Relaxed structures: amorphous SiO2/HfO2 with an oxide layer of 50% La and 50% V

Each slab has the added oxide between SiO2 below and HfO2 above. Learned potentials melted, quenched and relaxed it. DFT then relaxed only its middle, for up to 12 steps.

A slab (Hf24La4O112Si24V4), relaxed in r2SCAN:
168
Lattice="10.5 0 0 0 10.5 0 0 0 30" pbc="T T F"
O 1.498 8.148 5.298
O 4.139 8.991 5.427
O 9.318 9.075 5.4
O 3.448 6.298 5.718
O 6.758 9.815 5.667
Si 2.994 7.885 5.901
Si 0.307 8.926 6.089
O 0.81 10.486 6.192
Si 8.231 9.89 6.326
Si 5.265 9.789 6.354
O 5.073 0.924 6.528
O 8.931 0.849 6.717
O 4.364 3.748 6.758
O 0.397 2.699 6.97
Si 3.603 5.219 6.978
Si 0.012 1.104 7.08
Si 4.455 2.186 7.365
O 2.082 4.79 7.409
O 2.825 8.132 7.508
O 10.45 8.149 7.507
O 2.952 1.601 7.563
O 5.263 8.869 7.731
O 8.076 9.159 7.759
Si 1.056 3.74 8.079
O 4.382 6.175 8.086
O 8.307 6.559 8.178
Si 9.045 8.014 8.337
Si 4.171 7.804 8.367
O 0.596 0.721 8.579
O 5.297 2.321 8.764
Si 2.056 1.378 8.897
O 6.665 4.502 8.879
O 10.365 4.466 8.885
O 1.809 2.936 9.282
Si 7.586 5.777 9.441
O 7.933 2.104 9.499
Si 6.539 3.005 9.494
O 9.263 8.354 9.887
O 3.905 7.909 9.956
O 0.657 6.611 10.075
O 2.703 0.615 10.166
Si 10.335 5.225 10.285
O 6.742 6.83 10.377
O 8.735 5.324 10.511
O 1.033 9.24 10.748
Si 0.057 7.966 10.781
Si 7.793 1.909 11.145
O 6.404 2.823 11.135
Si 1.73 0.051 11.344
Si 3.925 7.272 11.447
O 0.496 4.423 11.522
O 4.096 5.642 11.504
O 7.798 0.411 11.716
O 0.645 1.21 11.693
O 8.962 2.651 11.999
Si 6.721 7.261 11.964
O 10.128 7.511 12.226
O 5.23 7.836 12.216
O 2.615 7.672 12.316
O 7.656 8.46 12.542
O 2.803 3.735 12.699
O 2.496 10.201 12.727
Si 10.095 1.791 12.758
Si 1.249 4.13 12.881
Si 4.043 4.79 12.895
O 7.128 5.981 12.89
V 7.911 10.035 13.374
O 5.394 4.171 13.504
Si 2.328 8.769 13.499
O 9.464 0.683 13.731
O 0.434 2.912 13.7
O 1.124 5.4 13.905
O 6.637 0.276 14.084
O 3.629 5.829 14.098
La 9.488 6.999 14.209
O 0.976 8.67 14.358
V 6.627 5.151 14.496
O 3.573 8.606 14.568
O 7.73 3.981 14.786
O 8.575 9.228 14.832
Si 2.384 5.431 15.037
O 7.383 6.591 15.281
O 2.458 3.942 15.622
O 1.671 1.201 15.867
La 7.147 1.802 15.906
O 5.562 5.143 16.036
Hf 0.572 3.016 16.058
La 10.432 10.054 16.085
O 4.434 0.006 16.241
O 2.107 6.545 16.161
V 3.829 8.908 16.244
O 9.508 1.835 16.268
O 10.316 4.861 16.278
O 9.664 7.585 16.797
O 4.989 7.939 16.913
Hf 3.176 1.345 17.118
O 4.757 2.532 17.063
O 2.335 9.084 17.189
Hf 0.559 6.34 17.378
La 7.244 7.23 17.454
Hf 4.97 4.358 17.664
O 7.141 0.88 17.838
O 1.713 2.842 17.893
O 6.76 4.408 18.558
O 3.502 5.229 18.683
O 0.261 10.391 18.749
O 3.339 0.332 18.866
O 0.39 4.892 18.885
O 7.197 9.016 19.026
O 0.74 7.443 19.206
Hf 1.933 9.135 19.254
V 1.752 3.612 19.543
Hf 7.148 0.478 19.716
O 5.746 6.953 19.93
O 3.229 2.864 20.017
O 5.795 2.024 20.131
O 8.516 1.964 20.101
O 8.707 7.056 20.096
O 3.19 7.93 20.142
O 0.683 2.646 20.347
Hf 10.271 0.802 20.417
Hf 7.134 3.669 20.36
Hf 3.939 6.155 20.402
Hf 10.375 6.021 20.463
Hf 4.053 1.076 20.554
Hf 7.157 8.008 20.716
O 1.894 5.06 20.904
O 5.482 10.075 20.933
O 1.765 10.337 20.941
O 5.429 4.637 21.025
O 8.854 4.644 20.982
O 8.753 9.987 20.961
O 0.127 0.91 22.6
O 3.612 0.903 22.594
O 7.132 0.905 22.599
O 0.129 6.16 22.595
O 3.628 6.156 22.598
O 7.11 6.158 22.6
O 0.122 3.637 22.797
O 3.621 3.626 22.781
O 7.117 3.632 22.787
O 0.127 8.883 22.787
O 3.625 8.879 22.789
O 7.129 8.883 22.797
Hf 1.875 4.75 23.078
Hf 8.87 4.747 23.08
Hf 5.367 4.752 23.082
Hf 1.876 10 23.08
Hf 5.375 9.994 23.079
Hf 8.879 10.001 23.086
Hf 0.123 2.164 24.183
Hf 3.619 2.163 24.176
Hf 7.12 2.166 24.178
Hf 0.127 7.416 24.178
Hf 3.624 7.412 24.182
Hf 7.123 7.412 24.184
O 5.37 0.872 24.542
O 1.877 6.122 24.549
O 8.872 6.122 24.546
O 1.871 0.872 24.555
O 8.877 0.873 24.557
O 1.877 3.314 24.606
O 5.367 3.312 24.606
O 8.865 3.313 24.605
O 5.369 6.12 24.56
O 1.874 8.564 24.608
O 5.374 8.562 24.609
O 8.879 8.562 24.609

A slab (Hf24La4O112Si24V4), relaxed in r2SCAN:
168
Lattice="10.5 0 0 0 10.5 0 0 0 30" pbc="T T F"
O 9.98 6.447 5.296
O 8.835 9.25 5.317
O 1.002 4.284 5.642
O 8.344 1.584 5.723
Si 9.176 7.733 5.934
O 8.813 4.104 6.037
O 4.013 0.08 6.098
O 3.7 4.014 6.059
Si 10.143 5.045 6.136
O 7.734 7.048 6.127
O 5.351 8.254 6.09
Si 8.335 0.041 6.246
O 2.123 1.965 6.163
O 6.27 3.27 6.308
Si 2.203 3.553 6.468
O 1.362 9.98 6.521
Si 7.845 2.907 6.559
O 6.756 10.362 6.585
O 5.545 5.747 6.678
Si 5.262 9.753 6.714
Si 2.582 0.539 6.75
Si 6.294 7.138 6.807
Si 5.084 4.227 6.876
O 10.095 8.07 7.231
O 9.394 0.018 7.501
Si 0.196 9.522 7.587
O 10.331 5.324 7.739
O 1.98 3.914 8.056
O 7.871 2.614 8.174
O 2.798 0.661 8.349
O 4.989 9.603 8.301
O 4.756 4.007 8.445
O 6.611 7.559 8.355
Si 0.583 4.335 8.785
O 10.26 2.956 8.958
O 0.914 9.46 9.035
Si 5.796 8.607 9.33
Si 8.809 2.518 9.502
Si 2.031 10.479 9.611
Si 4.998 4.392 9.975
O 0.926 5.191 10.093
O 6.389 5.244 10.081
O 8.966 6.059 10.342
O 6.567 9.657 10.312
O 9.102 1.194 10.394
O 5.037 7.65 10.396
O 3.138 9.684 10.459
O 1.22 0.925 10.629
O 8.226 3.534 10.603
O 3.895 5.365 10.69
O 5.05 3.036 10.811
Si 7.8 5.062 10.833
Si 10.427 5.985 11.091
Si 10.326 1.004 11.481
Si 4.374 6.678 11.511
O 0.393 7.344 11.717
Si 6.213 10.129 11.826
Si 3.313 9.236 11.997
O 6.284 1.216 12.052
O 3.178 7.593 12.142
Si 5.234 2.442 12.306
O 10.261 4.866 12.305
O 9.863 10.095 12.27
O 7.64 5.353 12.419
O 4.822 9.586 12.424
O 0.152 2.031 12.655
O 5.261 6.21 12.823
O 7.279 9.387 12.805
O 3.869 1.972 12.953
O 2.226 9.873 12.97
O 5.891 3.595 13.277
Si 6.38 5.125 13.406
Si 8.67 9.979 13.388
La 0.769 8.197 13.744
O 8.38 0.911 14.025
La 1.982 1.595 14.02
V 10.173 4.563 13.988
O 1.117 3.893 14.54
O 9.072 8.853 14.458
O 8.855 3.744 14.758
O 10.326 6.054 14.774
O 6.828 5.566 14.891
O 2.373 7.391 15.427
La 6.817 7.952 15.39
Hf 8.523 1.961 15.63
O 1.903 10.184 15.72
O 4.983 8.95 15.922
O 10.414 1.592 16.029
O 3.151 3.355 15.96
La 1.738 5.436 16.289
O 7.21 0.497 16.524
O 6.835 2.96 16.472
Hf 3.198 8.781 16.556
O 4.46 1.129 16.714
Hf 7.343 4.922 17.014
O 8.412 6.771 17.01
O 10.025 9.154 17.026
O 5.784 6.274 17.054
Hf 0.728 0.294 17.248
V 5.99 1.471 17.252
V 3.362 2.952 17.533
V 9.659 7.691 17.829
O 8.98 3.788 17.864
O 0.541 6.792 17.851
O 2.174 1.743 18.132
O 4.998 3.164 18.09
O 3.449 7.374 18.175
O 2.256 9.687 18.245
O 2.636 4.356 18.302
O 9.843 0.941 18.826
O 6.11 1.018 18.945
O 6.732 4.971 19.006
Hf 5.246 6.523 18.965
O 6.347 8.204 19.186
O 9.306 8.252 19.43
Hf 9.626 2.992 19.566
O 0.497 4.416 19.948
Hf 2.624 8.415 19.881
Hf 2.516 0.958 20.033
Hf 5.836 3.383 19.993
O 4.399 4.9 20.142
Hf 6.008 9.811 20.189
Hf 2.248 5.064 20.333
O 3.974 10.033 20.256
Hf 9.646 10.017 20.31
O 7.801 2.71 20.439
O 4.155 2.178 20.542
O 1.38 6.933 20.457
O 1.178 9.889 20.461
O 0.871 1.997 20.595
O 4.231 7.413 20.614
O 7.796 10.343 20.789
O 9.568 3.486 22.147
O 2.566 3.485 22.15
O 6.071 3.489 22.152
O 2.581 8.739 22.158
O 6.077 8.74 22.162
O 9.572 8.735 22.159
O 2.572 0.962 22.348
O 9.573 0.961 22.341
O 2.572 6.215 22.345
O 9.573 6.215 22.345
O 6.073 0.966 22.354
O 6.072 6.216 22.352
Hf 0.821 2.08 22.632
Hf 4.322 2.081 22.638
Hf 7.824 2.081 22.635
Hf 0.823 7.331 22.64
Hf 4.324 7.332 22.644
Hf 7.824 7.334 22.645
Hf 2.569 4.745 23.731
Hf 6.071 4.746 23.736
Hf 9.57 4.744 23.73
Hf 2.574 9.997 23.739
Hf 6.074 9.998 23.743
Hf 9.575 9.999 23.737
O 0.819 3.455 24.1
O 4.32 3.455 24.105
O 7.821 3.457 24.104
O 0.826 8.706 24.109
O 4.324 8.708 24.114
O 7.824 8.707 24.117
O 0.821 0.648 24.163
O 4.321 0.648 24.168
O 7.827 0.649 24.165
O 0.821 5.895 24.161
O 4.318 5.894 24.167
O 7.823 5.896 24.165

A slab (Hf24La4O112Si24V4), relaxed in r2SCAN:
168
Lattice="10.5 0 0 0 10.5 0 0 0 30" pbc="T T F"
O 6.786 10.088 5.354
O 4.285 0.281 5.547
O 1.712 0.873 5.482
O 9.535 0.22 5.559
O 4.627 8.132 5.613
O 7.779 2.079 5.913
O 3.583 2.873 5.906
O 4.343 5.45 5.861
O 2.183 6.984 5.929
Si 5.308 9.598 5.965
Si 8.001 0.454 6.092
Si 3.167 1.306 6.115
O 9.868 6.897 6.238
Si 0.483 0.132 6.294
Si 3.774 6.914 6.325
O 8.024 4.979 6.505
O 0.832 9.074 6.567
Si 4.42 4.039 6.689
Si 0.841 7.464 6.716
Si 7.532 3.424 6.837
O 5.934 3.531 6.895
Si 8.569 6.41 7.128
O 7.524 7.674 7.37
O 5.565 9.463 7.562
O 7.997 10.326 7.621
O 0.487 0.898 7.741
O 3.092 1.121 7.72
O 3.866 6.94 7.969
Si 7.041 9.083 8.123
O 8.294 2.97 8.188
O 3.903 4.361 8.203
O 1.005 6.893 8.24
O 9.058 6.115 8.638
Si 1.804 0.98 8.685
Si 3.947 5.738 9.076
Si 10.322 6.785 9.37
O 2.398 10.236 9.589
O 1.405 2.176 9.718
Si 7.969 2.652 9.713
O 5.465 5.878 9.716
O 6.832 8.766 9.703
O 9.833 8.279 9.813
O 7.184 1.267 9.978
O 6.837 3.712 10.109
O 2.936 6.014 10.302
O 0.013 0.173 10.499
O 4.587 0.938 10.506
O 9.353 2.614 10.545
Si 0.202 1.763 10.749
O 0.402 6.006 10.659
Si 6.263 5.015 10.812
Si 3.487 10.242 10.782
O 4.377 8.883 10.886
Si 0.095 9.117 10.978
Si 6.085 1.02 11.125
Si 6.007 8.778 11.116
O 1.505 8.274 11.192
Si 1.791 6.622 11.324
O 7.509 5.549 11.662
O 5.107 4.667 11.947
O 6.441 10.151 11.863
O 2.726 0.175 12.191
O 0.753 2.01 12.248
O 6.334 7.656 12.191
O 6.119 2.139 12.321
O 9.808 9.219 12.372
O 3.289 2.713 12.519
Si 2.185 1.562 12.842
V 4.899 3.238 12.881
O 2.038 6.268 12.863
Si 7.282 6.55 12.942
O 8.811 6.975 13.279
Si 9.391 8.421 13.714
O 6.567 5.964 14.23
O 2.003 1.548 14.447
O 8.174 9.217 14.412
O 5.127 3.449 14.468
O 0.206 8.239 14.638
La 1.798 6.531 15.128
O 0.33 3.632 15.488
O 5.907 9.709 15.498
V 1.794 2.852 15.727
O 9.216 0.478 15.833
O 2.861 4.164 15.92
O 4.16 7.422 15.878
La 5.425 5.332 16.044
V 7.674 9.929 15.999
O 3.319 10.004 16.147
La 0.832 9.981 16.244
V 4.604 9.037 16.43
La 8.799 2.686 16.574
O 1.61 1.746 16.996
O 7.207 4.334 16.991
O 1.499 7.909 16.991
O 7.861 8.643 17.011
O 7.138 0.896 17.065
O 5.147 9.085 18.124
O 0.068 10.296 18.527
O 5.693 6.201 18.574
O 5.722 2.847 18.845
O 8.271 2.775 18.838
O 0.369 2.939 18.829
O 0.442 6.095 18.821
O 2.961 6.153 18.846
O 8.192 6.312 18.884
O 2.599 9.793 18.939
O 2.905 2.841 18.988
Hf 1.69 7.799 18.97
Hf 6.947 1.174 19.077
Hf 6.938 4.558 19.077
Hf 6.958 7.95 19.056
Hf 1.584 1.145 19.206
O 7.799 9.809 19.192
Hf 1.637 4.514 19.366
O 5.358 0.8 20.25
Hf 4.37 6.267 20.324
O 0.163 8.152 20.279
Hf 4.123 9.685 20.292
Hf 9.504 9.871 20.3
Hf 4.345 2.765 20.352
Hf 9.584 2.837 20.438
Hf 9.567 6.317 20.362
O 5.474 8.058 20.453
O 5.481 4.579 20.58
O 0.226 1.084 20.696
O 2.939 1.028 20.823
O 8.179 1.169 20.809
O 8.212 4.525 20.767
O 0.255 4.554 20.818
O 2.937 7.947 20.762
O 8.199 7.968 20.811
O 2.988 4.554 20.876
O 4.102 2.79 22.484
O 9.353 2.786 22.481
O 4.103 6.289 22.483
O 9.352 6.285 22.481
O 4.102 9.787 22.483
O 9.351 9.785 22.482
O 1.574 2.786 22.68
O 6.825 2.786 22.678
O 1.574 6.288 22.678
O 6.823 6.286 22.677
O 1.574 9.788 22.679
O 6.823 9.786 22.677
Hf 2.686 1.038 22.967
Hf 7.936 1.036 22.963
Hf 2.687 4.539 22.967
Hf 7.938 4.536 22.963
Hf 2.688 8.038 22.966
Hf 7.936 8.037 22.964
Hf 0.099 2.786 24.067
Hf 5.351 2.786 24.069
Hf 0.099 6.285 24.067
Hf 5.35 6.285 24.067
Hf 0.101 9.785 24.068
Hf 5.351 9.785 24.068
O 4.053 1.039 24.441
O 9.302 1.039 24.439
O 4.053 4.543 24.443
O 9.303 4.538 24.44
O 4.053 8.039 24.442
O 9.303 8.037 24.439
O 1.245 1.036 24.491
O 6.495 1.036 24.49
O 1.244 4.536 24.489
O 6.495 4.535 24.489
O 1.245 8.037 24.491
O 6.496 8.035 24.487

A slab (Hf24La4O112Si24V4), relaxed in r2SCAN:
168
Lattice="10.5 0 0 0 10.5 0 0 0 30" pbc="T T F"
O 10.209 9.089 5.488
O 7.659 10.104 5.478
O 9.969 1.146 5.575
O 5.818 1.536 5.593
O 5.078 9.391 5.553
O 4.571 6.675 5.669
O 2.568 8.235 5.688
O 1.618 2.688 5.838
O 4.926 4.071 6.04
Si 9.177 10.267 6.008
Si 6.171 0 6.054
O 2.42 5.132 6.079
Si 4.148 8.184 6.142
O 7.561 3.459 6.228
Si 1.2 8.951 6.202
O 1.77 10.483 6.214
Si 0.911 1.338 6.344
Si 6.017 2.934 6.432
Si 4.015 5.354 6.457
Si 1.333 4.062 6.673
O 10.188 4.301 6.68
Si 8.727 3.839 7.317
O 0.701 8.116 7.506
O 9.097 10.41 7.648
O 6.209 0.022 7.684
O 4.386 8.223 7.765
O 0.667 1.459 7.944
O 5.759 2.565 8.003
O 4.184 5.686 8.066
O 1.819 3.884 8.194
O 8.077 5.046 8.178
O 8.884 2.545 8.29
Si 9.695 1.157 8.534
Si 5.887 1.155 8.794
Si 4.749 7.035 8.825
O 6.361 6.863 9.035
Si 0.97 7.788 9.041
O 1.591 6.274 9.213
Si 7.492 5.823 9.487
O 4.52 0.803 9.59
Si 1.847 4.72 9.573
O 10.025 7.737 9.682
O 1.946 8.821 9.753
O 7.041 1.266 9.933
O 9.818 0.665 10.057
O 3.271 4.419 10.312
O 4.153 7.502 10.252
O 0.733 4.149 10.623
O 6.853 4.807 10.566
Si 8.752 7.564 10.638
O 8.234 9.113 10.718
Si 2.96 8.389 10.977
Si 4.233 0.673 11.191
Si 9.257 10.268 11.288
O 3.39 9.864 11.524
Si 6.94 1.286 11.561
O 3.642 2.121 11.668
Si 3.581 3.737 11.738
O 5.633 0.464 11.981
O 6.821 2.756 12.131
Si 6.521 4.313 12.074
O 9.069 6.985 12.062
O 2.258 7.54 12.118
O 8.29 0.715 12.22
Si 0.742 3.736 12.209
O 4.909 4.433 12.38
O 10.336 9.798 12.37
O 0.433 2.234 12.566
O 2.317 4.101 12.739
O 10.259 4.773 12.969
O 7.48 4.99 13.148
O 6.419 8.25 13.258
La 0.335 7.683 13.376
Si 8.904 4.742 13.92
La 10.263 0.97 14.274
O 8.903 3.231 14.581
V 5.57 8.181 14.589
O 4.452 9.558 14.626
O 4.887 6.572 14.841
O 1.68 10.081 14.845
O 9.116 6.009 14.873
La 2.928 5.056 15.162
O 1.331 6.514 15.174
O 1.104 2.895 15.606
O 9.796 8.587 15.598
V 3.088 9.812 15.751
O 6.881 4.348 16.03
O 6.645 8.124 16.02
O 8.273 0.811 16.161
Hf 8.178 2.936 16.482
Hf 10.255 6.686 16.478
Hf 6.039 5.965 16.585
O 3.053 8.358 16.638
O 3.417 0.598 16.793
Hf 8.336 9.203 16.845
O 9.723 4.554 16.999
O 4.331 5.076 17.038
V 0.621 3.375 17.127
O 1.795 4.691 17.335
O 9.843 2.167 17.566
O 8.719 7.359 17.634
O 0.881 7.008 18.166
O 7.25 2.611 18.35
O 6.619 6.124 18.443
O 9.62 9.905 18.362
O 7.117 10.07 18.409
O 4.285 2.67 18.531
O 1.756 9.909 18.55
O 1.629 2.558 18.585
Hf 2.588 7.975 18.663
Hf 3.27 4.374 18.804
Hf 3.267 0.826 18.927
Hf 8.542 1.078 18.893
O 4.255 9.375 19.1
O 3.802 6.451 19.245
La 9.125 6.264 19.709
O 10.017 3.792 19.822
Hf 5.894 2.77 19.967
Hf 5.962 9.815 20.027
Hf 0.453 9.804 20.087
O 10.072 1.239 20.216
V 0.755 2.815 20.237
Hf 5.663 6.148 20.152
O 4.825 1.035 20.255
O 4.693 4.367 20.3
O 9.66 8.313 20.413
O 7.293 1.069 20.543
O 1.986 4.17 20.5
O 6.753 7.961 20.531
O 2.027 1.069 20.578
O 7.193 4.669 20.573
O 1.889 8.283 20.551
O 0.7 2.8 22.196
O 5.95 2.802 22.2
O 0.705 6.303 22.199
O 5.953 6.301 22.2
O 0.702 9.805 22.199
O 5.953 9.803 22.201
O 3.228 2.802 22.398
O 8.479 2.801 22.396
O 3.232 6.3 22.397
O 8.481 6.301 22.394
O 3.231 9.802 22.397
O 8.48 9.801 22.403
Hf 2.117 1.05 22.682
Hf 7.368 1.051 22.686
Hf 2.118 4.551 22.683
Hf 7.367 4.551 22.683
Hf 2.119 8.051 22.683
Hf 7.369 8.051 22.685
Hf 4.703 2.801 23.788
Hf 9.954 2.8 23.784
Hf 4.705 6.299 23.786
Hf 9.954 6.3 23.784
Hf 4.705 9.801 23.786
Hf 9.957 9.8 23.787
O 0.753 1.052 24.156
O 3.56 1.052 24.209
O 6.001 1.053 24.158
O 8.811 1.053 24.211
O 6 4.55 24.157
O 0.75 4.551 24.154
O 3.558 4.552 24.212
O 8.809 4.551 24.207
O 6.002 8.049 24.157
O 8.811 8.048 24.211
O 0.752 8.052 24.155
O 3.561 8.052 24.208

A slab (Hf24La4O112Si24V4), relaxed in r2SCAN:
168
Lattice="10.5 0 0 0 10.5 0 0 0 30" pbc="T T F"
O 7.376 3.233 5.09
O 6.539 0.26 5.499
Si 7.037 1.801 5.876
O 9.09 5.178 5.991
O 6.461 5.6 6.045
Si 7.638 4.477 6.131
O 8.537 1.467 6.404
O 4.227 7.091 6.504
O 10.352 9.984 6.46
O 5.668 2.308 6.615
O 6.605 8.215 6.563
O 0.634 2.072 6.684
O 10.481 7.232 6.719
Si 6.073 9.755 6.715
Si 5.798 6.813 6.874
O 4.453 9.65 6.852
Si 9.944 0.983 6.99
O 2.06 8.692 6.986
O 3.15 3.108 7.081
O 0.946 4.693 7.092
Si 10.15 5.696 7.116
Si 0.469 8.68 7.236
Si 3.575 8.362 7.322
Si 1.544 3.213 7.422
O 7.687 3.846 7.63
Si 4.573 2.698 7.741
O 6.627 10.364 8.131
O 5.784 6.479 8.481
O 9.738 0.863 8.591
O 9.519 5.755 8.609
O 4.537 1.378 8.697
O 5.279 3.87 8.656
O 0.088 8.867 8.818
O 3.736 7.984 8.911
O 1.504 2.949 9.009
Si 6.876 3.673 9.014
Si 5.978 0.838 9.263
O 3.085 5.417 9.387
O 6.972 2.104 9.49
Si 4.336 6.519 9.473
La 8.261 7.373 9.558
Si 9.877 10.147 9.655
Si 2.157 4.149 10.014
O 7.377 4.648 10.174
O 8.509 9.54 10.158
O 5.489 0.066 10.6
O 0.376 0.084 10.823
O 0.831 4.625 10.808
O 5.019 6.495 10.95
O 3.081 3.414 11.078
O 2.839 0.736 11.263
O 8.792 6.442 11.458
Si 8.086 5.03 11.621
Si 4.402 0.631 11.677
Si 1.338 0.761 11.901
Si 0.239 3.834 12.1
O 9.11 3.858 12.087
O 4.919 2.092 12.15
O 0.714 2.261 12.225
Si 3.81 3.236 12.524
Si 5.354 5.925 12.502
O 6.841 5.225 12.636
O 4.395 4.686 12.829
O 4.438 10.064 12.914
O 1.443 10.264 13.198
O 0.765 4.717 13.366
O 5.191 7.026 13.625
O 0.975 7.507 13.674
O 7.042 9.184 13.747
O 9.633 9.347 13.685
O 2.936 2.751 13.773
Si 0.678 9.079 14.004
V 5.602 10.019 14.197
Si 1.032 6.04 14.39
O 6.179 1.137 14.501
Si 8.398 9.04 14.681
O 2.519 5.753 14.93
O 8.507 7.626 15.361
O 8.289 2.85 15.526
La 1.734 3.416 15.516
O 4.946 9.359 15.542
O 0.023 5.572 15.585
O 1.073 9.241 15.597
O 8.372 10.391 15.649
V 7.47 1.419 15.716
La 4.493 6.965 15.764
La 8.195 5.47 16.023
O 5.392 4.317 16.13
O 0.542 1.378 16.436
V 1.192 10.429 16.921
O 6.501 6.642 17.022
O 6.68 1.397 17.153
O 3.263 2.864 17.198
O 2.79 0.2 17.297
O 3.407 5.507 17.441
V 4.49 4.116 17.476
O 0.546 10.149 18.539
O 8.482 5.316 18.712
O 5.07 2.685 18.77
Hf 3.362 1.476 18.943
O 8.418 2.606 18.891
O 5.291 5.055 18.889
O 1.362 7.719 18.867
O 4.698 7.668 18.865
O 8.47 7.791 18.914
O 4.971 0.141 19.008
O 8.353 0.088 19.008
Hf 6.67 6.694 19.02
O 1.358 2.213 19.05
O 1.258 5.189 19.058
Hf 6.723 1.338 19.258
Hf 10.007 1.405 19.324
Hf 2.982 6.572 19.281
Hf 10.125 6.621 19.339
Hf 8.385 4.04 20.393
Hf 1.334 9.213 20.404
Hf 4.803 9.178 20.381
Hf 8.343 9.189 20.439
O 3.281 2.842 20.529
Hf 1.432 3.79 20.457
Hf 5.038 3.936 20.535
O 6.562 8.139 20.517
O 2.927 0.133 20.59
O 6.696 2.803 20.743
O 10.103 2.88 20.748
O 3.041 8.09 20.733
O 10.146 8.088 20.757
O 6.647 0.101 20.93
O 10.181 0.148 20.909
O 3.22 5.343 20.859
O 6.715 5.409 20.86
O 9.996 5.414 20.923
O 1.382 4.234 22.557
O 4.876 4.235 22.555
O 8.379 4.239 22.551
O 1.377 9.485 22.553
O 4.885 9.486 22.552
O 8.375 9.487 22.554
O 4.881 1.51 22.747
O 8.379 1.515 22.738
O 1.381 6.76 22.749
O 4.879 6.762 22.745
O 8.378 6.763 22.746
O 1.378 1.51 22.753
Hf 3.128 0.398 23.037
Hf 6.631 0.395 23.036
Hf 10.126 0.397 23.037
Hf 3.13 5.645 23.041
Hf 6.628 5.647 23.036
Hf 10.129 5.648 23.037
Hf 1.379 2.983 24.141
Hf 4.881 2.98 24.138
Hf 8.379 2.981 24.133
Hf 1.379 8.231 24.137
Hf 4.88 8.231 24.136
Hf 8.378 8.232 24.138
O 3.128 4.273 24.515
O 6.627 4.272 24.507
O 10.127 4.275 24.508
O 3.129 9.524 24.505
O 6.628 9.524 24.512
O 10.124 9.524 24.509
O 3.131 1.832 24.564
O 6.633 1.83 24.561
O 10.124 1.833 24.564
O 3.131 7.083 24.564
O 6.628 7.081 24.563
O 10.129 7.083 24.562
